Relaxed surfaces of WLu7Y8O32 (P1)

Miller indices refer to the conventional cell with roughly a = 8.6 Å, b = 9.5 Å, c = 9.6 Å, alpha = 117.2°, beta = 96.0°, gamma = 113.6°. A slab's termination, or an adsorbate's site, needn't be the most stable one. Unless it was free, the lattice is the bulk crystal's, which may come from another functional.

A (10-1) slab (14 Lu, 64 O, 2 W and 16 Y atoms, net moment 2 μB), relaxed in r2SCAN with the first 36 atoms held:
96
Lattice="9.4944 0 0 1.5604 9.3835 0 0 0 28.7282" pbc="T T F"
O 2.094 2.959 12.141
O 7.828 7.802 12.127
O 4.937 5.337 12.161
O 8.865 0.7 12.304
O 5.894 1.522 12.495
O 8.591 3.801 12.519
O 1.873 6.139 12.514
O 4.674 8.621 12.486
Lu 4.355 3.164 12.83
Lu 1.641 0.763 12.882
Lu 7.162 5.653 12.866
Lu 10.045 7.865 12.872
Y 7.692 2.113 13.632
Y 0.966 4.437 13.678
Y 3.865 6.774 13.701
Y 6.51 9.102 13.672
O 3.462 1.521 14.005
O 8.998 6.204 13.997
O 2.316 8.491 14.028
O 6.204 3.829 14.132
O 5.998 7.063 14.084
O 3.181 4.616 14.156
O 0.508 2.149 14.369
O 8.865 9.203 14.36
O 1.078 1.51 15.577
O 9.373 8.542 15.582
O 7.435 2.397 15.836
O 4.26 3.791 15.794
O 6.628 5.653 15.851
O 10.245 4.588 15.952
O 3.62 6.934 15.961
O 6.395 9.358 15.968
W 6.162 3.931 16.13
Lu 3.409 1.651 16.182
Lu 8.852 6.289 16.165
Lu 2.195 8.619 16.218
O 3.102 3.741 8.165
O 3.464 4.929 8.633
O 9.439 9.04 8.716
O 0.518 1.524 8.765
O 6.177 6.785 8.89
O 2.738 7.97 8.99
O 4.137 0.631 9.347
O 6.94 3.085 9.331
O 9.674 5.449 9.362
Lu 8.2 7.03 9.518
W 1.564 9.306 9.485
Lu 5.652 4.777 9.604
Lu 2.657 2.098 9.68
Y 4.922 8.213 10.17
Y 5.985 1.377 10.253
Y 8.783 3.663 10.284
Y 2.01 6.022 10.296
O 4.453 3.033 10.635
O 1.625 0.442 10.735
O 7.383 5.4 10.761
O 10.38 7.906 10.768
O 8.511 1.156 10.949
O 1.604 3.664 10.921
O 7.252 8.455 10.934
O 4.344 6.012 10.99
Y 6.693 0.51 17.046
Y 9.367 2.856 17.009
Y 2.7 5.217 17.01
Y 5.444 7.612 16.951
O 2.395 0.033 17.265
O 1.165 6.96 17.294
O 5.458 2.418 17.35
O 7.623 4.353 17.431
O 8.957 0.621 17.594
O 7.724 7.642 17.594
O 2.203 3.008 17.727
O 5.074 5.082 17.734
O 9.435 0.033 18.847
O 8.219 6.957 18.801
O 2.935 2.404 18.872
O 9.082 3.098 19.116
O 5.375 4.599 19.078
O 5.227 7.843 19.075
O 6.581 0.648 19.195
O 2.586 5.42 19.231
Lu 2.232 0.24 19.627
Lu 5.235 2.299 19.558
Lu 10.555 7.127 19.564
Lu 7.605 4.846 19.851
Y 1.378 3.702 20.104
Y 4.369 6.329 20.288
Y 7.042 8.33 20.345
O 4.158 0.735 20.539
Y 8.409 1.395 20.454
O 9.591 5.421 20.514
O 2.865 7.875 20.524
O 6.87 2.996 20.726
O 1.034 1.703 20.909
O 9.288 8.594 20.917
O 6.44 6.335 21.033

A (2-10) slab (21 Lu, 96 O, 3 W and 24 Y atoms, net moment 1 μB), relaxed in r2SCAN with the first 48 atoms held:
144
Lattice="9.7664 0 0 -0.0437 14.5003 0 0 0 26.5683" pbc="T T F"
Lu 2.699 1.753 11.895
Lu 2.599 5.376 11.908
Lu 2.677 12.756 11.871
O 9.653 14.469 11.908
O 9.503 3.604 12.017
O 9.524 7.258 12.036
Lu 2.553 9.126 11.99
O 9.483 10.9 12.021
O 3.993 0.011 12.254
O 6.797 0.006 12.263
O 1.181 3.515 12.305
O 3.902 3.636 12.299
O 6.753 3.69 12.305
O 1.204 7.222 12.301
O 6.532 7.24 12.321
O 6.708 10.8 12.303
O 3.883 10.886 12.284
O 1.162 11.02 12.282
O 3.989 7.22 12.38
Y 8.001 1.823 12.514
Y 7.976 12.681 12.511
O 1.231 14.478 12.451
Y 8.046 5.457 12.586
Y 8.038 9.043 12.593
W 5.285 7.258 13.904
Lu 5.37 0.005 13.967
Lu 5.3 3.684 13.972
Lu 5.258 10.834 13.969
O 2.061 9.15 14.131
O 2.42 1.785 14.205
O 2.154 5.419 14.154
O 2.403 12.721 14.177
O 9.333 5.399 14.34
O 9.282 12.738 14.341
O 9.337 1.77 14.354
O 6.537 1.857 14.366
O 4.242 5.714 14.432
O 6.625 5.74 14.355
O 6.709 8.635 14.36
O 4.354 8.725 14.396
O 9.245 9.141 14.375
O 6.495 12.636 14.351
O 3.872 1.811 14.494
O 3.848 12.686 14.494
Y 0.961 7.333 14.65
Y 0.888 3.61 14.697
Y 0.884 10.856 14.672
Y 0.809 14.496 14.678
O 1.574 0.005 7.927
O 4.526 0.006 7.924
O 8.686 14.497 7.886
O 4.46 3.641 7.964
O 5.941 3.662 8.044
O 5.896 7.244 8.018
O 8.532 7.248 7.985
O 4.411 7.253 8.013
O 5.922 10.832 8.043
O 4.439 10.853 7.98
O 5.96 14.497 8.032
O 8.557 3.651 8.111
Lu 7.436 5.433 8.087
O 1.763 7.25 8.134
Lu 7.426 9.061 8.087
O 8.536 10.845 8.114
O 1.814 3.53 8.158
O 1.795 10.96 8.174
Y 3.026 1.789 8.349
Lu 7.469 1.81 8.345
Y 2.993 12.713 8.34
Lu 7.435 12.679 8.349
Y 2.873 5.419 8.402
Y 2.864 9.08 8.44
W 0.262 14.497 9.332
Lu 0.29 3.481 9.641
Lu 0.219 7.248 9.64
Lu 0.269 11.006 9.653
O 9.025 1.491 9.813
O 8.998 12.995 9.804
O 1.544 13.1 10.038
O 1.571 1.41 10.053
O 1.285 5.388 10.134
O 6.86 5.495 10.146
O 6.846 9.005 10.144
O 4.063 1.846 10.21
O 4.066 5.452 10.237
O 8.353 5.481 10.22
O 8.34 9.01 10.217
O 1.266 9.101 10.16
O 4.038 12.663 10.191
O 6.679 1.866 10.259
O 4.053 9.033 10.273
O 6.651 12.641 10.267
Y 5.268 7.252 10.392
Y 5.443 0.002 10.471
Y 5.363 3.576 10.472
Y 5.333 10.921 10.473
Lu 7.902 12.605 16.037
Lu 7.884 1.889 16.089
Lu 7.994 5.514 16.072
Lu 7.977 8.974 16.086
O 5.193 7.22 16.161
O 5.106 0.027 16.314
O 5.003 3.619 16.326
O 5.003 10.87 16.324
O 6.48 3.764 16.35
O 6.485 10.773 16.39
O 9.123 10.82 16.43
O 2.186 14.455 16.433
O 6.535 14.458 16.436
O 2.219 3.584 16.529
O 9.156 3.654 16.468
O 9.222 7.248 16.467
O 2.256 7.258 16.475
O 2.209 10.982 16.559
O 9.206 0.036 16.714
O 6.557 7.224 16.666
Y 3.381 1.756 16.824
Y 3.454 5.465 16.824
Y 3.402 9.067 16.818
Y 3.453 12.75 16.854
Lu 0.702 3.745 18.142
Lu 0.664 10.814 18.133
Lu 0.777 7.259 18.169
O 1.368 1.583 18.312
O 7.422 1.925 18.263
W 0.473 14.421 18.304
O 1.852 9.081 18.446
O 7.553 12.656 18.394
Y 6.011 3.559 18.508
O 1.868 5.431 18.456
O 7.627 5.402 18.541
O 4.92 5.5 18.531
O 4.914 9.014 18.527
Y 6.009 10.873 18.544
O 9.008 12.554 18.459
Y 6.144 0.154 18.583
O 4.684 1.795 18.619
O 7.617 9.107 18.587
O 4.895 12.723 18.559
O 1.604 12.999 18.585
O 9.091 5.429 18.8
Y 6.114 7.236 18.777
O 9.09 9.077 18.786
O 9.371 0.247 19.723
